Relaxed surfaces of MnSi2Al9 (P-3m1)

Miller indices refer to the conventional cell with roughly a = 2.8 Å, c = 27.0 Å. A slab's termination, or an adsorbate's site, needn't be the most stable one. Unless it was free, the lattice is the bulk crystal's, which may come from another functional.

A (0001) slab (18 Al, 2 Mn and 4 Si atoms, net moment 0.1 μB), relaxed in r2SCAN with the first 19 atoms held:
24
Lattice="2.8087 0 0 -1.4044 2.4324 0 0 0 65.1997" pbc="T T F"
Si 0 1.622 13.092
Al 1.404 0.811 15.261
Al 0 0 17.551
Al 0 1.622 19.883
Al 1.404 0.811 22.191
Al 0 0 24.503
Al 0 1.622 26.815
Al 1.404 0.811 29.123
Al 0 0 31.455
Al 0 1.622 33.745
Si 1.404 0.811 35.914
Mn 0 0 37.806
Si 0 1.622 39.697
Al 1.404 0.811 41.866
Al 0 0 44.156
Al 0 1.622 46.488
Al 1.404 0.811 48.796
Al 0 0 51.108
Al 0 1.622 53.42
Al 0 1.622 7.12
Si 1.404 0.811 9.315
Mn 0 0 11.204
Al 1.404 0.811 55.726
Al 0 0 58.065

A (0001) slab (18 Al, 2 Mn and 4 Si atoms, net moment 0.1 μB), relaxed in r2SCAN with the first 20 atoms held:
24
Lattice="2.8087 0 0 -1.4044 2.4324 0 0 0 65.1579" pbc="T T F"
Si 1.404 0.811 11.599
Mn 0 0 13.491
Si 0 1.622 15.382
Al 1.404 0.811 17.551
Al 0 0 19.842
Al 0 1.622 22.174
Al 1.404 0.811 24.482
Al 0 0 26.793
Al 0 1.622 29.105
Al 1.404 0.811 31.413
Al 0 0 33.745
Al 0 1.622 36.035
Si 1.404 0.811 38.204
Mn 0 0 40.096
Si 0 1.622 41.987
Al 1.404 0.811 44.156
Al 0 0 46.447
Al 0 1.622 48.779
Al 1.404 0.811 51.087
Al 0 0 53.398
Al 0 0 7.211
Al 0 1.622 9.472
Al 0 1.622 55.704
Al 1.404 0.811 58.041
